Relaxed crystal structures

NaReO4 (I41/a), relaxed in r2SCANh:
{"group": "I4_1/a", "origin": 2, "cell": {"a": 5.342, "c": 11.557}, "sites": [["Na", "4a", 0, 0.25, 0.125], ["Re", "4b", 0, 0.25, 0.625], ["O", "16f", 0.1342, 0.0196, 0.7092]]}

NaReO4 (I41/a), relaxed in HSEsol:
{"group": "I4_1/a", "origin": 2, "cell": {"a": 5.345, "c": 11.497}, "sites": [["Na", "4a", 0, 0.25, 0.125], ["Re", "4b", 0, 0.25, 0.625], ["O", "16f", 0.134, 0.0213, 0.7093]]}

CsLu(O2)2 (I41/a), relaxed in r2SCANh:
{"group": "I4_1/a", "origin": 2, "cell": {"a": 6.267, "c": 11.119}, "sites": [["Cs", "4a", 0, 0.25, 0.125], ["Lu", "4b", 0, 0.25, 0.625], ["O", "16f", 0.1059, 0.0343, 0.4746]]}

LiReO4 (I41/a), relaxed in r2SCANh:
{"group": "I4_1/a", "origin": 2, "cell": {"a": 5.517, "c": 10.085}, "sites": [["Li", "4a", 0, 0.25, 0.125], ["Re", "4b", 0, 0.25, 0.625], ["O", "16f", 0.09, 0.0131, 0.7251]]}

BaCd(O2)2 (I41/a), relaxed in r2SCANh:
{"group": "I4_1/a", "origin": 2, "cell": {"a": 5.425, "c": 13.389}, "sites": [["Ba", "4a", 0, 0.25, 0.125], ["Cd", "4b", 0, 0.25, 0.625], ["O", "16f", 0.1352, 0.0161, 0.4841]]}

BaCd(O2)2 (P21/c), relaxed in r2SCANh:
{"group": "P2_1/c", "cell": {"a": 5.398, "b": 5.338, "c": 6.201, "beta": 91.56}, "sites": [["Ba", "2a", 0, 0, 0], ["Cd", "2d", 0.5, 0, 0.5], ["O", "4e", 0.4967, 0.4151, 0.4047], ["O", "4e", 0.0929, 0.5008, 0.9168]]}

NaReO4 (P-1), relaxed in r2SCANh:
{"group": "P-1", "cell": {"a": 7.363, "b": 9.169, "c": 10.171, "alpha": 97.06, "beta": 106.58, "gamma": 101.45}, "sites": [["Na", "2i", 0.0256, 0.1017, 0.2784], ["Na", "2i", 0.2626, 0.6914, 0.9095], ["Na", "2i", 0.4722, 0.3081, 0.513], ["Re", "2i", 0.0333, 0.3012, 0.6275], ["Re", "2i", 0.2925, 0.4014, 0.161], ["Re", "2i", 0.4884, 0.0053, 0.2421], ["O", "2i", 0.0221, 0.147, 0.7082], ["O", "2i", 0.0671, 0.2891, 0.1481], ["O", "2i", 0.1352, 0.2714, 0.4957], ["O", "2i", 0.1715, 0.4613, 0.7478], ["O", "2i", 0.199, 0.6786, 0.4441], ["O", "2i", 0.2584, 0.5569, 0.0889], ["O", "2i", 0.295, 0.8823, 0.7609], ["O", "2i", 0.3495, 0.9132, 0.0767], ["O", "2i", 0.3593, 0.1167, 0.3098], ["O", "2i", 0.4101, 0.3005, 0.0739], ["O", "2i", 0.432, 0.4604, 0.3348], ["O", "2i", 0.4599, 0.1253, 0.6551]]}

NaReO4 (Cmcm), relaxed in r2SCANh:
{"group": "Cmcm", "cell": {"a": 6.051, "b": 9.199, "c": 7.003}, "sites": [["Na", "4a", 0, 0, 0], ["Re", "4c", 0, 0.3573, 0.25], ["O", "8f", 0, 0.2502, 0.0502], ["O", "8g", 0.2335, 0.4661, 0.25]]}
